Relaxed point defects in CaMg2Bi2 (P-3m1)

Each is one defect in a periodic cell, named by the atoms that it adds and removes. Nearby atoms may have rearranged, and its site needn't be the most stable one. Unless it was free, the lattice is the bulk crystal's, which may come from another functional.

One Mg vacancy (Bi24Ca12Mg23), relaxed in r2SCAN:
59
Lattice="9.5071 0 -7.696 -4.7535 8.2334 -7.696 9.5071 16.4667 -7.696" pbc="T T T"
Mg 11.871 23.402 -20.239
Mg 11.892 17.817 -18.226
Mg 9.522 21.974 -18.226
Bi 11.924 15.068 -17.254
Bi 7.13 15.082 -17.245
Bi 9.507 19.211 -17.235
Bi 14.272 19.217 -17.245
Bi 7.12 23.334 -17.245
Ca 4.739 8.258 -15.377
Ca 7.116 12.325 -15.377
Ca 11.893 12.335 -15.368
Ca 4.731 16.44 -15.37
Ca 9.519 16.44 -15.398
Ca 14.295 16.461 -15.37
Ca 7.101 20.586 -15.398
Bi 7.055 9.645 -13.548
Bi 4.757 13.637 -13.548
Bi 9.502 13.711 -13.52
Bi 14.258 13.728 -13.493
Bi 7.131 17.836 -13.54
Bi 11.886 17.841 -13.54
Bi 4.746 21.966 -13.52
Mg 7.136 6.925 -12.563
Mg 7.072 15.068 -12.563
Mg 9.449 10.929 -12.543
Mg 14.261 10.978 -12.518
Mg 2.448 15.068 -12.543
Mg 11.872 15.095 -12.523
Mg 4.76 19.221 -12.523
Mg 9.507 19.211 -12.544
Mg 9.487 5.499 -10.562
Mg 2.523 9.694 -10.634
Mg 6.981 9.688 -10.634
Mg 4.757 13.551 -10.634
Mg 7.132 17.816 -10.562
Mg 4.75 5.508 -10.547
Mg 11.861 9.609 -10.53
Mg 0.018 13.715 -10.547
Mg 9.492 13.71 -10.547
Bi 9.507 2.744 -9.585
Bi 2.38 6.91 -9.558
Bi 7.124 6.896 -9.579
Bi 0.033 10.966 -9.579
Bi 9.464 10.956 -9.558
Bi 7.104 15.072 -9.579
Bi 4.754 10.978 -9.389
Ca 2.394 4.141 -7.702
Ca 7.159 4.117 -7.681
Ca 4.762 8.249 -7.672
Ca -0.012 8.266 -7.674
Ca 7.113 12.349 -7.672
Bi 7.202 1.418 -5.852
Bi -0.003 5.489 -5.844
Bi 4.766 5.49 -5.824
Bi 2.373 9.601 -5.797
Bi 7.136 9.605 -5.797
Mg 4.806 2.707 -4.867
Mg 2.382 6.851 -4.827
Mg 2.396 1.385 -2.866
